Relaxed structures: Si0.375Ge0.5625Sn0.0625/Ge on Ge(001)

Each layer is strained to the substrate's lattice, and an alloy is one quasirandom cell.

A superlattice of the two layers (Ge78Si15Sn3), relaxed in r2SCAN:
96
Lattice="7.9903 0 0 0 7.9903 0 0 0 33.7369" pbc="T T T"
Ge 3.912 4.007 0.634
Ge 0.088 3.996 0.654
Ge 4.009 7.975 0.746
Ge 7.984 7.987 0.75
Ge 2.011 4.005 2.132
Ge 2.004 7.978 2.144
Sn 5.985 4.005 2.152
Ge 5.995 7.977 2.204
Ge 2.021 1.995 3.536
Si 5.975 1.924 3.599
Ge 1.982 5.993 3.581
Si 6.014 6.063 3.646
Ge 7.973 2.013 4.9
Ge 4.019 1.982 4.992
Ge 4.019 6.006 4.998
Si 7.974 5.981 4.953
Ge 7.967 0.001 6.286
Si 0.012 3.996 6.267
Si 3.99 3.994 6.346
Si 4.028 0 6.37
Ge 2 0.015 7.643
Si 1.971 3.981 7.618
Si 6.005 0.014 7.701
Ge 6.027 3.981 7.676
Ge 1.969 2.015 9.043
Ge 1.889 5.973 8.968
Si 6.106 6.015 8.989
Si 6.023 1.976 9.064
Ge 4.015 1.985 10.434
Si 7.973 1.988 10.41
Sn 4.012 5.998 10.435
Si 7.975 6.009 10.4
Ge 0.046 3.999 11.727
Ge 7.979 0.005 11.807
Ge 3.928 3.902 11.899
Ge 4.007 0.085 11.959
Ge 1.959 0.02 13.276
Ge 6.031 0.021 13.339
Ge 1.943 3.981 13.263
Sn 6.032 3.988 13.361
Ge 1.95 1.999 14.703
Ge 1.955 5.997 14.681
Si 6.024 1.903 14.803
Si 6.027 6.099 14.784
Ge 3.995 1.978 16.086
Ge 3.998 6.018 16.081
Si 7.981 6.019 16.104
Ge 7.978 1.974 16.161
Ge 3.969 0 17.525
Ge 4 4 17.479
Ge 7.977 4.038 17.486
Ge 0.02 7.949 17.536
Ge 1.995 4.008 18.892
Ge 5.987 4.007 18.911
Ge 5.987 7.98 18.915
Ge 1.998 7.981 18.953
Ge 1.991 2.012 20.319
Ge 5.994 1.999 20.314
Ge 2.002 5.98 20.342
Ge 5.981 5.993 20.336
Ge 3.993 2.003 21.727
Ge 7.987 2.003 21.734
Ge 7.986 5.988 21.739
Ge 3.993 5.988 21.753
Ge -0.001 0.001 23.145
Ge 3.991 0.006 23.147
Ge 3.994 3.989 23.153
Ge 7.987 3.994 23.15
Ge 1.995 0.002 24.562
Ge 5.991 0.002 24.558
Ge 1.995 3.992 24.561
Ge 5.991 3.992 24.558
Ge 1.995 1.998 25.976
Ge 5.993 2.001 25.969
Ge 1.997 5.991 25.972
Ge 5.991 5.988 25.965
Ge 3.998 2.002 27.381
Ge 7.986 2.002 27.382
Ge 3.998 5.987 27.381
Ge 7.986 5.986 27.381
Ge 4.007 0 28.781
Ge 7.978 0 28.78
Ge 0.001 3.993 28.804
Ge 3.995 3.994 28.804
Ge 1.996 0.002 30.161
Ge 5.994 0 30.211
Ge 1.998 3.993 30.223
Ge 5.994 3.992 30.218
Ge 2 1.964 31.603
Ge 5.995 1.994 31.635
Ge 1.995 6.026 31.593
Ge 5.999 5.994 31.625
Ge 0.018 1.974 33.031
Ge 3.983 1.97 33.033
Ge 0.018 6.014 33.027
Ge 3.982 6.018 33.009
